Relaxed surfaces of W10Mo3TaAs (P4/nmm)

Miller indices refer to the conventional cell with roughly a = 3.2 Å, c = 47.2 Å. A slab's termination, or an adsorbate's site, needn't be the most stable one. Unless it was free, the lattice is the bulk crystal's, which may come from another functional.

A (001) slab (2 As, 6 Mo, 2 Ta and 20 W atoms), relaxed in r2SCAN:
30
Lattice="3.1868 0 0 0 3.1868 0 0 0 60.1034" pbc="T T F"
As 0.797 0.797 7.372
Mo 2.39 2.39 8.727
Mo 0.797 0.797 10.245
Ta 2.39 2.39 11.873
Mo 0.797 0.797 13.501
W 2.39 2.39 15.051
W 0.797 0.797 16.65
W 2.39 2.39 18.216
W 0.797 0.797 19.802
W 2.39 2.39 21.373
W 0.797 0.797 22.955
W 2.39 2.39 24.529
W 0.797 0.797 26.108
W 2.39 2.39 27.685
W 0.797 0.797 29.263
W 2.39 2.39 30.841
W 0.797 0.797 32.419
W 2.39 2.39 33.996
W 0.797 0.797 35.574
W 2.39 2.39 37.148
W 0.797 0.797 38.73
W 2.39 2.39 40.302
W 0.797 0.797 41.887
W 2.39 2.39 43.454
W 0.797 0.797 45.052
Mo 2.39 2.39 46.602
Ta 0.797 0.797 48.231
Mo 2.39 2.39 49.858
Mo 0.797 0.797 51.376
As 2.39 2.39 52.732

A (111) slab (10 As, 30 Mo, 10 Ta and 100 W atoms), relaxed in r2SCAN:
150
Lattice="4.5068 0 0 2.2534 47.277 0 0 0 26.058" pbc="T T F"
As 4.506 25.222 6.713
Mo 2.252 26.093 7.526
Mo 4.506 27.589 7.631
Ta 2.253 29.127 7.649
Mo 4.507 30.711 7.78
W 2.253 32.222 7.933
W 4.507 33.775 7.995
W 2.253 35.299 8.073
W 4.506 36.872 8.132
W 2.253 38.419 8.215
W 4.507 39.983 8.285
W 2.253 41.54 8.361
W 4.507 43.104 8.431
W 2.253 44.664 8.504
W 4.507 46.225 8.577
W 4.506 0.508 8.651
W 2.253 2.07 8.724
W 4.507 3.634 8.796
As 4.506 21.637 8.785
W 2.254 5.201 8.874
W 4.507 6.764 8.945
W 2.254 8.33 9.026
W 4.507 9.884 9.094
W 2.253 11.459 9.188
W 4.507 12.994 9.268
W 2.253 14.557 9.364
Mo 4.507 16.089 9.381
Ta 2.254 17.7 9.421
As 2.253 24.424 9.458
Mo 4.506 19.254 9.599
Mo 2.253 20.781 9.616
Mo 4.507 25.712 9.702
Mo 2.254 27.278 9.788
Ta 4.507 28.915 9.91
Mo 2.254 30.5 9.993
W 4.507 32.049 10.075
W 2.253 33.632 10.164
W 4.507 35.188 10.234
W 2.253 36.758 10.304
W 4.506 38.312 10.38
W 2.253 39.877 10.452
W 4.507 41.436 10.525
W 2.253 42.999 10.597
W 4.507 44.56 10.67
W 2.253 46.121 10.743
W 2.253 0.406 10.816
W 4.506 1.969 10.888
W 2.253 3.53 10.961
W 4.507 5.094 11.036
W 2.254 6.656 11.11
W 4.507 8.223 11.188
W 2.253 9.781 11.264
W 4.507 11.353 11.346
W 2.253 12.913 11.434
W 4.507 14.5 11.506
Mo 2.253 16.052 11.587
Ta 4.507 17.648 11.676
Mo 2.252 19.295 11.743
As 2.253 22.163 11.744
Mo 4.507 20.907 11.84
As 4.507 24.229 11.824
Mo 2.253 25.461 11.976
Mo 4.508 27.067 12.055
Ta 2.253 28.708 12.145
Mo 4.507 30.342 12.23
W 2.253 31.907 12.314
W 4.507 33.495 12.393
W 2.253 35.061 12.472
W 4.507 36.637 12.55
W 2.253 38.198 12.625
W 4.507 39.765 12.7
W 2.253 41.325 12.774
W 4.507 42.889 12.848
W 2.254 44.45 12.92
W 4.507 46.013 12.993
W 4.507 0.297 13.065
W 2.253 1.86 13.138
W 4.507 3.422 13.21
W 2.254 4.986 13.284
W 4.507 6.545 13.358
W 2.254 8.113 13.433
W 4.507 9.674 13.508
W 2.254 11.249 13.586
W 4.507 12.815 13.665
W 2.253 14.403 13.744
Mo 4.507 15.968 13.828
Ta 2.253 17.602 13.913
Mo 4.506 19.243 14.003
Mo 2.254 20.849 14.082
As 4.507 22.081 14.234
Mo 4.507 25.403 14.218
As 2.254 24.148 14.314
Mo 2.254 27.015 14.315
Ta 4.507 28.663 14.382
Mo 2.253 30.258 14.471
W 4.507 31.811 14.552
W 2.254 33.397 14.624
W 4.507 34.958 14.712
W 2.253 36.529 14.794
W 4.507 38.087 14.87
W 2.253 39.655 14.948
W 4.507 41.216 15.022
W 2.254 42.78 15.097
W 4.507 44.342 15.17
W 2.254 45.904 15.242
W 2.254 0.189 15.315
W 4.507 1.751 15.388
W 2.253 3.312 15.461
W 4.507 4.874 15.533
W 2.254 6.433 15.606
W 4.507 7.999 15.678
W 2.254 9.553 15.754
W 4.507 11.122 15.824
W 2.253 12.678 15.894
W 4.507 14.261 15.983
Mo 2.253 15.81 16.065
Ta 4.507 17.396 16.148
Mo 2.253 19.032 16.27
Mo 4.507 20.599 16.356
Mo 2.254 25.53 16.442
Mo 4.508 27.057 16.459
As 2.253 21.886 16.6
Ta 2.253 28.611 16.637
Mo 4.507 30.221 16.677
W 2.253 31.754 16.694
W 4.507 33.316 16.79
W 2.254 34.852 16.87
W 4.506 36.426 16.964
W 2.253 37.98 17.032
W 4.507 39.547 17.113
W 2.253 41.11 17.183
As 4.507 24.674 17.273
W 4.507 42.677 17.262
W 2.254 44.24 17.334
W 4.507 45.802 17.407
W 4.507 0.086 17.481
W 2.253 1.646 17.554
W 4.507 3.206 17.627
W 2.254 4.77 17.697
W 4.507 6.327 17.773
W 2.254 7.892 17.843
W 4.507 9.438 17.926
W 2.254 11.011 17.985
W 4.507 12.535 18.063
W 2.254 14.088 18.125
Mo 4.506 15.6 18.278
Ta 2.253 17.184 18.409
Mo 4.508 18.721 18.427
Mo 2.254 20.218 18.532
As 4.508 21.089 19.345

A (110) slab (10 As, 30 Mo, 10 Ta and 100 W atoms), relaxed in r2SCAN:
150
Lattice="4.5068 0 0 0 47.2233 0 0 0 23.9136" pbc="T T F"
As 2.253 21.933 6.783
As 0 25.29 6.783
W 2.253 0.782 7.54
W 0 2.348 7.54
W 2.253 3.914 7.538
W 0 5.483 7.543
W 2.253 7.046 7.54
W 0 8.615 7.544
W 2.253 10.17 7.536
Mo 2.253 16.359 7.501
Ta 0 17.954 7.457
Mo 2.253 19.497 7.535
Mo 0 21.018 7.515
Mo 2.253 26.206 7.515
Mo 0 27.726 7.535
Ta 2.253 29.269 7.457
Mo 0 30.864 7.501
W 0 37.054 7.536
W 2.253 38.608 7.544
W 0 40.177 7.54
W 2.253 41.74 7.543
W 0 43.309 7.538
W 2.253 44.875 7.54
W 0 46.441 7.54
W 0 11.746 7.554
W 2.253 13.278 7.555
W 0 14.835 7.568
W 2.253 32.388 7.568
W 0 33.945 7.555
W 2.253 35.478 7.554
As 0 22.578 9.501
As 2.253 24.645 9.501
W 0 0.783 9.706
W 2.253 2.348 9.705
W 0 3.914 9.705
W 2.253 5.48 9.707
W 0 7.044 9.707
W 2.253 8.614 9.71
W 0 10.174 9.71
W 2.253 11.748 9.716
W 0 13.311 9.725
W 2.253 14.902 9.715
Mo 0 16.455 9.715
Ta 2.253 18.054 9.722
Mo 0 19.695 9.695
Mo 2.253 21.331 9.672
Mo 0 25.893 9.672
Mo 2.253 27.528 9.695
Ta 0 29.17 9.722
Mo 2.253 30.768 9.715
W 0 32.322 9.715
W 2.253 33.912 9.725
W 0 35.475 9.716
W 2.253 37.049 9.71
W 0 38.609 9.71
W 2.253 40.179 9.707
W 0 41.743 9.707
W 2.253 43.31 9.705
W 0 44.875 9.705
W 2.253 46.441 9.706
W 2.253 0.783 11.957
W 0 2.349 11.957
W 2.253 3.915 11.957
W 0 5.482 11.957
W 2.253 7.046 11.957
W 0 8.617 11.957
W 2.253 10.182 11.957
W 0 11.76 11.957
W 2.253 13.33 11.957
W 0 14.923 11.957
Mo 2.253 16.49 11.957
Ta 0 18.129 11.957
Mo 2.253 19.778 11.957
Mo 0 21.405 11.957
As 2.253 22.605 11.957
As 0 24.619 11.957
Mo 2.253 25.819 11.957
Mo 0 27.446 11.957
Ta 2.253 29.094 11.957
Mo 0 30.734 11.957
W 2.253 32.301 11.957
W 0 33.893 11.957
W 2.253 35.463 11.957
W 0 37.042 11.957
W 2.253 38.607 11.957
W 0 40.178 11.957
W 2.253 41.741 11.957
W 0 43.308 11.957
W 2.253 44.874 11.957
W 0 46.44 11.957
W 0 0.783 14.208
W 2.253 2.348 14.208
W 0 3.914 14.208
W 2.253 5.48 14.207
W 0 7.044 14.206
W 2.253 8.614 14.204
W 0 10.174 14.204
W 2.253 11.748 14.198
W 0 13.311 14.189
W 2.253 14.902 14.198
Mo 0 16.455 14.199
Ta 2.253 18.054 14.192
Mo 0 19.695 14.219
Mo 2.253 21.331 14.242
Mo 0 25.893 14.242
Mo 2.253 27.528 14.219
Ta 0 29.17 14.192
Mo 2.253 30.768 14.199
W 0 32.322 14.198
W 2.253 33.912 14.189
W 0 35.475 14.198
W 2.253 37.049 14.204
W 0 38.609 14.204
W 2.253 40.179 14.206
W 0 41.743 14.207
W 2.253 43.31 14.208
W 0 44.875 14.208
W 2.253 46.441 14.208
As 0 22.578 14.413
As 2.253 24.645 14.413
W 0 14.835 16.346
W 2.253 32.388 16.346
W 2.253 0.782 16.374
W 0 2.348 16.374
W 2.253 3.914 16.375
W 0 5.483 16.37
W 2.253 7.046 16.374
W 0 8.615 16.369
W 2.253 10.17 16.377
W 0 11.746 16.36
W 2.253 13.278 16.359
Mo 2.253 16.359 16.413
Mo 2.253 19.497 16.379
Mo 0 21.018 16.399
Mo 2.253 26.206 16.399
Mo 0 27.726 16.379
Mo 0 30.864 16.413
W 0 33.945 16.359
W 2.253 35.478 16.36
W 0 37.054 16.377
W 2.253 38.608 16.369
W 0 40.177 16.374
W 2.253 41.74 16.37
W 0 43.309 16.375
W 2.253 44.875 16.374
W 0 46.441 16.374
Ta 0 17.954 16.457
Ta 2.253 29.269 16.457
As 2.253 21.933 17.131
As 0 25.29 17.131

A (112) slab (10 As, 30 Mo, 10 Ta and 100 W atoms), relaxed in r2SCAN with the first 64 atoms held:
150
Lattice="4.5068 0 0 0 47.4379 0 0 0 28.1674" pbc="T T F"
As 2.253 21.75 11.745
W 2.253 45.689 11.765
As 0 23.761 11.936
W 0 47.26 11.915
Mo 2.253 24.937 12.049
W 2.253 1.394 12.065
W 0 2.964 12.215
Mo 0 26.575 12.205
W 2.253 4.535 12.365
Ta 2.253 28.161 12.356
W 0 6.105 12.515
Mo 0 29.778 12.511
W 2.253 7.68 12.665
W 2.253 31.324 12.658
W 0 9.247 12.815
W 0 32.914 12.81
W 2.253 10.821 12.965
W 2.253 34.476 12.959
W 0 12.383 13.114
W 0 36.05 13.109
W 2.253 13.973 13.266
W 2.253 37.617 13.259
Mo 0 15.519 13.413
W 0 39.192 13.409
Ta 2.253 17.136 13.568
W 2.253 40.762 13.559
Mo 0 18.722 13.719
W 0 42.333 13.709
Mo 2.253 20.36 13.876
W 2.253 43.903 13.859
As 0 21.536 13.988
W 0 45.475 14.009
As 2.253 23.547 14.18
W 2.253 47.046 14.159
W 0 1.179 14.309
Mo 0 24.723 14.292
Mo 2.253 26.361 14.448
W 2.253 2.75 14.459
W 0 4.321 14.608
Ta 0 27.947 14.6
W 2.253 5.891 14.758
Mo 2.253 29.564 14.754
W 0 7.466 14.909
W 0 31.11 14.901
W 2.253 9.033 15.058
W 2.253 32.7 15.053
W 0 10.607 15.208
W 0 34.262 15.202
W 2.253 12.169 15.357
W 2.253 35.836 15.352
W 0 13.759 15.509
W 0 37.403 15.502
Mo 2.253 15.305 15.657
W 2.253 38.978 15.652
Ta 0 16.922 15.811
W 0 40.547 15.802
Mo 2.253 18.508 15.962
W 2.253 42.119 15.952
Mo 0 20.146 16.119
W 0 43.689 16.102
As 2.253 21.322 16.231
W 2.253 45.261 16.252
As 0 23.333 16.423
W 0 46.832 16.402
As 0 24.972 6.711
Mo 2.253 25.758 7.611
Mo 0 27.245 7.795
Ta 2.253 28.781 7.877
Mo 0 30.366 8.077
W 2.253 31.869 8.301
W 0 33.422 8.436
W 2.253 34.945 8.587
W 0 36.519 8.721
W 2.253 38.066 8.878
W 0 39.633 9.026
W 2.253 41.193 9.18
W 0 42.763 9.327
As 2.253 24.019 9.495
W 2.253 44.33 9.474
W 0 45.899 9.623
W 2.253 0.029 9.77
Mo 0 25.303 9.822
W 0 1.6 9.92
Mo 2.253 26.846 9.927
W 2.253 3.169 10.069
Ta 0 28.477 10.128
W 0 4.743 10.222
Mo 2.253 30.047 10.278
W 2.253 6.312 10.368
W 0 31.595 10.43
W 0 7.886 10.521
W 2.253 33.168 10.593
W 2.253 9.444 10.66
W 0 34.726 10.735
W 0 11.022 10.82
W 2.253 36.294 10.879
W 2.253 12.562 10.96
W 0 37.852 11.029
W 0 14.13 11.129
Mo 2.253 15.666 11.22
W 2.253 39.421 11.177
Ta 0 17.291 11.34
W 0 40.986 11.327
Mo 2.253 18.878 11.511
W 2.253 42.555 11.475
W 0 44.123 11.623
Mo 0 20.378 11.8
Mo 2.253 24.705 16.367
W 2.253 0.96 16.544
W 0 2.528 16.692
Mo 0 26.205 16.657
W 2.253 4.096 16.84
Ta 2.253 27.792 16.828
Mo 0 29.416 16.948
W 0 5.662 16.99
W 2.253 30.953 17.039
W 2.253 7.231 17.138
W 0 32.521 17.207
W 0 8.789 17.288
W 2.253 34.061 17.348
W 2.253 10.357 17.433
W 0 35.639 17.507
W 0 11.915 17.574
W 2.253 37.197 17.646
W 2.253 13.487 17.737
W 0 38.771 17.8
Mo 0 15.036 17.89
W 2.253 40.34 17.945
Ta 2.253 16.605 18.039
W 0 41.914 18.098
Mo 0 18.237 18.241
W 2.253 43.483 18.247
Mo 2.253 19.78 18.346
W 0 45.054 18.397
W 2.253 46.621 18.545
W 0 0.753 18.693
As 0 21.064 18.672
W 2.253 2.32 18.841
W 0 3.89 18.987
W 2.253 5.45 19.141
W 0 7.017 19.289
W 2.253 8.564 19.446
W 0 10.138 19.58
W 2.253 11.661 19.731
W 0 13.214 19.866
Mo 2.253 14.717 20.091
Ta 0 16.302 20.291
Mo 2.253 17.837 20.373
Mo 0 19.325 20.556
As 2.253 20.111 21.456

A (105) slab (8 As, 24 Mo, 8 Ta and 80 W atoms), relaxed in r2SCAN:
120
Lattice="3.1868 0 0 0 49.8391 0 0 0 26.1142" pbc="T T F"
As 0.797 18.374 7.008
Mo 2.39 26.223 7.455
W 0.797 31.295 7.596
W 2.39 36.272 7.637
W 0.797 41.258 7.701
W 0.797 1.416 7.826
Ta 2.39 16.327 7.775
W 2.39 46.256 7.763
W 2.39 6.412 7.896
W 0.797 11.406 7.979
Mo 0.797 24.449 8.339
Mo 2.39 29.438 8.33
W 0.797 34.379 8.423
W 2.39 39.37 8.483
W 0.797 44.364 8.546
W 2.39 49.363 8.608
W 0.797 4.522 8.672
Mo 2.39 19.44 8.73
W 2.39 9.519 8.767
Mo 0.797 14.423 8.756
As 2.39 22.424 9.021
Ta 0.797 27.32 9.278
W 2.39 32.332 9.388
W 0.797 37.314 9.438
W 2.39 42.311 9.499
W 2.39 2.469 9.623
W 0.797 47.309 9.56
W 0.797 7.471 9.691
Mo 0.797 17.472 9.671
W 2.39 12.473 9.775
Mo 2.39 25.15 10.285
As 0.797 20.345 10.428
W 0.797 30.271 10.381
W 2.39 35.286 10.444
W 0.797 40.28 10.507
W 0.797 0.436 10.63
W 2.39 45.278 10.568
W 2.39 5.439 10.699
W 0.797 10.434 10.781
Ta 2.39 15.48 10.775
Mo 0.797 23.026 11.222
Mo 2.39 28.257 11.33
W 0.797 33.265 11.411
W 2.39 38.266 11.469
W 0.797 43.261 11.53
W 2.39 48.26 11.591
W 0.797 3.419 11.653
W 2.39 8.432 11.732
Mo 2.39 18.618 11.684
Mo 0.797 13.44 11.796
Ta 0.797 26.167 12.311
W 2.39 31.254 12.373
W 0.797 36.259 12.442
As 2.39 21.486 12.517
W 2.39 41.26 12.507
W 2.39 1.416 12.629
W 0.797 46.255 12.567
W 0.797 6.414 12.693
W 2.39 11.457 12.774
Mo 0.797 16.552 12.784
Mo 2.39 24.117 13.33
W 0.797 29.212 13.34
W 2.39 34.256 13.422
W 0.797 39.253 13.485
W 2.39 44.253 13.547
As 0.797 19.184 13.597
W 0.797 49.249 13.608
W 2.39 4.411 13.672
W 0.797 9.415 13.741
Ta 2.39 14.503 13.803
Mo 2.39 27.23 14.318
Mo 0.797 22.052 14.43
W 0.797 32.238 14.382
W 2.39 37.251 14.461
W 0.797 42.249 14.523
W 0.797 2.404 14.645
W 2.39 47.247 14.584
W 2.39 7.405 14.703
Mo 0.797 12.413 14.784
Mo 2.39 17.644 14.892
Ta 0.797 25.189 15.34
W 2.39 30.235 15.333
W 0.797 35.23 15.415
W 2.39 40.234 15.484
W 0.797 45.231 15.546
W 2.39 0.39 15.607
W 0.797 5.383 15.67
W 2.39 10.399 15.733
As 2.39 20.324 15.686
Mo 0.797 15.52 15.829
W 0.797 28.197 16.339
Mo 2.39 23.197 16.443
W 2.39 33.199 16.424
W 0.797 38.201 16.491
W 2.39 43.199 16.554
W 0.797 48.197 16.615
W 2.39 3.355 16.676
W 0.797 8.338 16.726
Ta 2.39 13.35 16.836
As 0.797 18.246 17.093
W 0.797 31.15 17.348
Mo 0.797 21.23 17.384
Mo 2.39 26.246 17.358
W 2.39 36.147 17.442
W 0.797 41.145 17.507
W 0.797 1.299 17.631
W 2.39 46.144 17.568
W 2.39 6.291 17.691
Mo 0.797 11.231 17.785
Mo 2.39 16.22 17.775
W 2.39 29.264 18.135
W 0.797 34.257 18.219
Ta 0.797 24.343 18.339
W 2.39 39.253 18.288
W 0.797 44.253 18.351
W 2.39 49.251 18.414
W 0.797 4.398 18.477
W 2.39 9.374 18.518
Mo 0.797 14.447 18.659
As 2.39 22.296 19.106

A (112) slab (10 As, 30 Mo, 10 Ta and 100 W atoms), relaxed in r2SCAN:
150
Lattice="4.5068 0 0 0 47.4379 0 0 0 25.9661" pbc="T T F"
As 0 25.37 6.761
Mo 2.253 26.216 7.601
W 0 0.857 7.679
W 2.253 2.323 7.783
Mo 0 27.708 7.765
W 0 3.884 7.91
Ta 2.253 29.247 7.85
W 2.253 5.396 8.037
Mo 0 30.828 8.05
W 0 6.949 8.185
W 2.253 8.482 8.342
W 2.253 32.333 8.268
W 0 33.882 8.396
W 0 10.034 8.491
W 2.253 35.402 8.547
As 0 21.769 8.644
W 2.253 11.6 8.657
W 0 36.973 8.681
W 0 13.135 8.809
W 2.253 38.517 8.845
W 2.253 14.692 8.973
W 0 40.093 8.997
Mo 0 16.223 9.058
Ta 2.253 17.834 9.167
W 2.253 41.652 9.161
W 0 43.232 9.318
Mo 0 19.378 9.41
Mo 2.253 20.907 9.477
As 2.253 24.452 9.453
W 2.253 44.784 9.459
W 2.253 0.426 9.646
W 0 46.349 9.562
Mo 0 25.732 9.755
W 0 2.041 9.879
Mo 2.253 27.299 9.909
W 2.253 3.595 10.042
Ta 0 28.93 10.098
W 0 5.174 10.202
Mo 2.253 30.514 10.249
W 2.253 6.722 10.352
W 0 32.06 10.398
W 0 8.291 10.505
W 2.253 33.641 10.557
W 2.253 9.837 10.653
W 0 35.196 10.699
W 0 11.406 10.808
W 2.253 36.762 10.843
W 2.253 12.956 10.966
W 0 38.315 10.995
W 0 14.539 11.109
W 2.253 39.879 11.148
Mo 2.253 16.083 11.257
W 0 41.432 11.3
Ta 0 17.676 11.415
Mo 2.253 19.317 11.548
W 2.253 42.993 11.455
W 0 44.543 11.618
Mo 0 20.926 11.718
As 2.253 22.177 11.668
As 0 24.154 11.802
W 2.253 46.099 11.771
W 0 0.221 11.928
Mo 2.253 25.378 12.014
W 2.253 1.788 12.096
Mo 0 26.986 12.16
W 0 3.364 12.287
Ta 2.253 28.624 12.321
W 2.253 4.931 12.441
Mo 0 30.256 12.476
W 0 6.497 12.586
W 2.253 31.816 12.628
W 2.253 8.06 12.74
W 0 33.4 12.778
W 0 9.618 12.889
W 2.253 34.965 12.927
W 2.253 11.189 13.039
W 0 36.535 13.077
W 0 12.753 13.188
W 2.253 38.094 13.226
W 2.253 14.337 13.338
W 0 39.656 13.38
Mo 0 15.897 13.49
W 2.253 41.222 13.525
Ta 2.253 17.529 13.645
W 0 42.789 13.679
Mo 0 19.167 13.806
W 2.253 44.365 13.87
Mo 2.253 20.775 13.952
W 0 45.933 14.038
W 2.253 0.055 14.195
As 0 21.999 14.164
Mo 0 25.228 14.248
W 0 1.61 14.348
As 2.253 23.976 14.298
Mo 2.253 26.836 14.418
W 2.253 3.16 14.511
Ta 0 28.477 14.551
W 0 4.721 14.666
Mo 2.253 30.07 14.709
W 2.253 6.275 14.818
W 0 31.614 14.857
W 0 7.838 14.971
W 2.253 33.197 15.001
W 2.253 9.391 15.123
W 0 34.748 15.158
W 0 10.957 15.267
W 2.253 36.317 15.313
W 2.253 12.513 15.409
W 0 37.862 15.461
W 0 14.093 15.568
W 2.253 39.431 15.614
Mo 2.253 15.639 15.717
W 0 40.979 15.764
Ta 0 17.224 15.868
W 2.253 42.558 15.925
Mo 2.253 18.855 16.057
W 0 44.113 16.087
Mo 0 20.421 16.211
W 2.253 45.727 16.32
W 0 47.243 16.404
W 2.253 1.37 16.507
As 2.253 21.702 16.513
Mo 2.253 25.247 16.489
W 0 2.921 16.649
Mo 0 26.775 16.556
W 2.253 4.501 16.805
Ta 2.253 28.319 16.799
Mo 0 29.93 16.908
W 0 6.06 16.969
W 2.253 31.462 16.993
W 2.253 7.636 17.121
W 0 33.018 17.157
W 0 9.18 17.285
As 0 24.384 17.322
W 2.253 34.553 17.309
W 2.253 10.752 17.419
W 0 36.119 17.475
W 0 12.272 17.57
W 2.253 37.671 17.624
W 2.253 13.821 17.698
W 0 39.204 17.781
Mo 0 15.326 17.916
W 2.253 40.757 17.929
Ta 2.253 16.906 18.116
W 0 42.269 18.056
Mo 0 18.445 18.201
W 2.253 43.83 18.183
W 0 45.297 18.288
Mo 2.253 19.938 18.365
As 0 20.783 19.205

A (113) slab (10 As, 30 Mo, 10 Ta and 100 W atoms), relaxed in r2SCAN with the first 94 atoms held:
150
Lattice="4.5068 0 0 2.2534 47.7047 0 0 0 30.2284" pbc="T T F"
W 4.507 5.592 11.659
W 4.507 37.353 11.653
W 2.253 7.158 11.883
As 4.507 23.255 11.911
W 2.253 38.92 11.877
W 4.507 8.716 12.106
Mo 2.253 24.425 12.079
W 4.507 40.48 12.101
W 2.253 10.282 12.33
Mo 4.507 26.054 12.312
W 2.253 42.043 12.324
Ta 2.253 27.631 12.538
W 4.507 43.605 12.548
W 4.507 11.835 12.553
W 2.253 13.416 12.779
Mo 4.507 29.239 12.768
W 2.253 45.167 12.772
Mo 4.507 14.953 12.999
W 2.253 30.776 12.988
W 4.507 46.73 12.995
W 4.507 0.587 13.219
Ta 2.253 16.561 13.229
W 4.507 32.357 13.214
W 2.253 2.149 13.443
W 2.253 33.91 13.437
Mo 4.507 18.138 13.455
W 4.507 3.712 13.666
Mo 2.253 19.767 13.688
W 4.507 35.476 13.661
W 2.253 5.273 13.89
As 4.507 20.937 13.856
W 2.253 37.034 13.884
W 4.507 6.839 14.114
As 2.253 22.936 14.142
W 4.507 38.6 14.108
W 2.253 8.397 14.337
Mo 4.507 24.105 14.309
W 2.253 40.161 14.331
Mo 2.253 25.735 14.543
W 4.507 9.963 14.561
W 4.507 41.723 14.555
W 2.253 11.516 14.783
Ta 4.507 27.312 14.768
W 2.253 43.285 14.779
W 4.507 13.097 15.01
Mo 2.253 28.92 14.999
W 4.507 44.848 15.002
Mo 2.253 14.634 15.23
W 4.507 30.457 15.219
W 2.253 46.41 15.226
W 2.253 0.268 15.45
W 2.253 32.038 15.445
Ta 4.507 16.242 15.46
W 4.507 1.83 15.673
Mo 2.253 17.819 15.686
W 4.507 33.591 15.667
W 2.253 3.392 15.897
Mo 4.507 19.448 15.919
W 2.253 35.156 15.891
W 4.507 4.953 16.12
As 2.253 20.617 16.086
W 4.507 36.715 16.114
W 2.253 6.52 16.345
W 2.253 38.281 16.339
As 4.507 22.617 16.373
Mo 2.253 23.786 16.54
W 4.507 8.078 16.568
W 4.507 39.842 16.562
W 2.253 9.643 16.792
Mo 4.507 25.415 16.773
W 2.253 41.404 16.786
W 4.507 11.196 17.014
Ta 2.253 26.993 16.999
W 4.507 42.966 17.009
W 2.253 12.778 17.241
Mo 4.507 28.6 17.229
W 2.253 44.528 17.233
W 2.253 30.137 17.449
Mo 4.507 14.314 17.461
W 4.507 46.091 17.457
Ta 2.253 15.922 17.691
W 4.507 31.719 17.676
W 2.253 47.653 17.68
W 2.253 1.511 17.904
Mo 4.507 17.499 17.916
W 2.253 33.272 17.898
W 4.507 3.073 18.128
Mo 2.253 19.129 18.15
W 4.507 34.837 18.122
As 4.507 20.298 18.317
W 2.253 36.395 18.345
W 2.253 4.634 18.351
W 4.507 6.2 18.575
W 4.507 37.962 18.569
As 4.507 24.755 6.673
Mo 2.253 25.45 7.656
Mo 4.507 26.931 7.925
Ta 2.253 28.462 8.092
Mo 4.507 30.036 8.368
W 2.253 31.523 8.662
W 4.507 33.07 8.867
W 2.253 34.585 9.087
W 4.507 36.145 9.291
As 2.253 23.68 9.481
W 2.253 37.685 9.518
W 4.507 39.24 9.74
Mo 4.507 24.98 9.817
Mo 2.253 26.454 10.033
W 2.253 40.791 9.966
W 4.507 42.352 10.187
Ta 4.507 28.067 10.327
W 2.253 43.911 10.413
Mo 2.253 29.622 10.551
W 4.507 45.474 10.64
W 4.507 31.157 10.777
W 2.253 47.037 10.864
W 2.253 32.715 11.013
W 2.253 0.899 11.09
W 4.507 34.26 11.225
W 4.507 2.469 11.305
W 2.253 35.817 11.442
W 2.253 4.033 11.526
W 2.253 39.521 18.703
W 2.253 7.737 18.786
W 4.507 41.085 18.923
W 4.507 9.293 19.003
W 2.253 42.654 19.139
W 2.253 10.839 19.215
W 4.507 44.221 19.364
W 4.507 12.396 19.452
W 2.253 45.785 19.589
Mo 2.253 13.932 19.677
W 4.507 47.347 19.815
Ta 4.507 15.487 19.901
W 4.507 1.201 20.041
Mo 2.253 17.099 20.196
W 2.253 2.762 20.262
Mo 4.507 18.573 20.411
W 4.507 4.313 20.488
W 2.253 5.868 20.71
As 2.253 19.873 20.747
W 4.507 7.408 20.937
W 2.253 8.968 21.141
W 4.507 10.484 21.361
W 2.253 12.03 21.566
Mo 4.507 13.517 21.86
Ta 2.253 15.092 22.137
Mo 4.507 16.622 22.303
Mo 2.253 18.104 22.573
As 4.507 18.798 23.556
